Relaxed surfaces of Sr2GaLiMg2N4 (P21/m)

Miller indices refer to the conventional cell with roughly a = 6.2 Å, b = 7.2 Å, c = 6.2 Å, beta = 89.9°. A slab's termination, or an adsorbate's site, needn't be the most stable one. Unless it was free, the lattice is the bulk crystal's, which may come from another functional.

A (101) slab with H added as an adsorbate (4 Ga, 1 H, 4 Li, 8 Mg, 16 N and 8 Sr atoms, net moment 1 μB), relaxed in r2SCAN with the first 22 atoms held:
41
Lattice="7.2119 0 0 0 8.7477 0 0 0 24.0462" pbc="T T F"
Sr 1.803 7.991 6.451
Li 1.803 5.015 6.594
Ga 5.409 5.885 6.988
N 3.665 6.613 7.012
N 7.153 6.613 7.012
N 1.803 3.903 8.25
N 5.409 4.279 8.163
Sr 3.638 2.134 8.534
Sr 7.18 2.134 8.534
Mg 0.19 5.178 8.485
Mg 3.416 5.178 8.485
Mg 3.791 7.817 8.834
Mg 7.027 7.817 8.834
N 1.803 0.019 8.889
N 5.409 0.297 9.294
N 0.127 6.289 10.351
N 3.479 6.289 10.351
Ga 1.803 7.335 10.55
Li 1.803 1.08 10.706
Sr 5.409 4.554 10.688
Li 5.409 7.573 10.84
Sr 1.803 4.099 10.858
Ga 5.409 1.336 10.98
N 3.732 2.381 11.22
N 7.086 2.381 11.22
N 1.803 8.362 12.225
Mg 0.142 0.789 12.619
Mg 3.464 0.788 12.619
N 5.409 8.624 12.582
Sr 0.004 6.56 12.978
Sr 3.602 6.56 12.978
Mg 3.792 3.428 13.217
Mg 7.026 3.428 13.217
N 1.803 4.516 13.324
N 5.409 4.739 13.336
H 1.803 4.704 14.339
N 0.078 1.812 14.498
N 3.528 1.812 14.498
Ga 1.803 1.939 14.759
Sr 5.409 0.529 15.184
Li 5.409 4.869 15.214

A (101) slab with H added as an adsorbate (4 Ga, 1 H, 4 Li, 8 Mg, 16 N and 8 Sr atoms, net moment 0.8 μB), relaxed in r2SCAN with the first 22 atoms held:
41
Lattice="7.2119 0 0 0 8.7477 0 0 0 24.0462" pbc="T T F"
Sr 1.803 7.991 6.451
Li 1.803 5.015 6.594
Ga 5.409 5.885 6.988
N 3.665 6.613 7.012
N 7.153 6.613 7.012
N 1.803 3.903 8.25
N 5.409 4.279 8.163
Sr 3.638 2.134 8.534
Sr 7.18 2.134 8.534
Mg 0.19 5.178 8.485
Mg 3.416 5.178 8.485
Mg 3.791 7.817 8.834
Mg 7.027 7.817 8.834
N 1.803 0.019 8.889
N 5.409 0.297 9.294
N 0.127 6.289 10.351
N 3.479 6.289 10.351
Ga 1.803 7.335 10.55
Li 1.803 1.08 10.706
Sr 5.409 4.554 10.688
Li 5.409 7.573 10.84
Sr 1.803 4.099 10.858
Ga 5.39 1.303 10.996
N 3.705 2.34 11.181
N 7.068 2.35 11.25
N 1.808 8.335 12.261
Mg 0.173 0.76 12.631
Mg 3.407 0.821 12.713
N 5.389 8.678 12.667
Mg 3.867 3.427 12.951
Mg 6.975 3.406 13.139
Sr 0.023 6.473 13.129
Sr 3.582 6.524 13.06
N 5.398 4.709 13.296
N 1.756 4.404 13.378
N 0.303 1.897 14.545
Ga 1.936 2.936 14.548
N 3.618 2.158 14.557
H 0.658 1.131 15.126
Li 4.907 3.998 15.073
Sr 5.336 0.674 15.16

A (101) slab (4 Ga, 4 Li, 8 Mg, 16 N and 8 Sr atoms), relaxed in r2SCAN with the first 22 atoms held:
40
Lattice="7.2119 0 0 0 8.7477 0 0 0 24.0462" pbc="T T F"
Sr 1.803 7.991 6.451
Li 1.803 5.015 6.594
Ga 5.409 5.885 6.988
N 3.665 6.613 7.012
N 7.153 6.613 7.012
N 1.803 3.903 8.25
N 5.409 4.279 8.163
Sr 3.638 2.134 8.534
Sr 7.18 2.134 8.534
Mg 0.19 5.178 8.485
Mg 3.416 5.178 8.485
Mg 3.791 7.817 8.834
Mg 7.027 7.817 8.834
N 1.803 0.019 8.889
N 5.409 0.297 9.294
N 0.127 6.289 10.351
N 3.479 6.289 10.351
Ga 1.803 7.335 10.55
Li 1.803 1.08 10.706
Sr 5.409 4.554 10.688
Li 5.409 7.573 10.84
Sr 1.803 4.099 10.858
Ga 5.409 1.318 10.996
N 3.734 2.364 11.195
N 7.084 2.364 11.195
N 1.803 8.354 12.251
Mg 0.186 0.836 12.713
Mg 3.42 0.836 12.712
N 5.409 8.636 12.659
Sr 0.032 6.516 13.014
Sr 3.574 6.516 13.014
Mg 3.794 3.474 13.059
Mg 7.024 3.474 13.059
N 5.409 4.749 13.296
N 1.803 4.375 13.383
N 0.059 2.042 14.537
N 3.547 2.042 14.537
Ga 1.803 2.771 14.563
Li 5.409 3.636 14.945
Sr 5.409 0.659 15.096
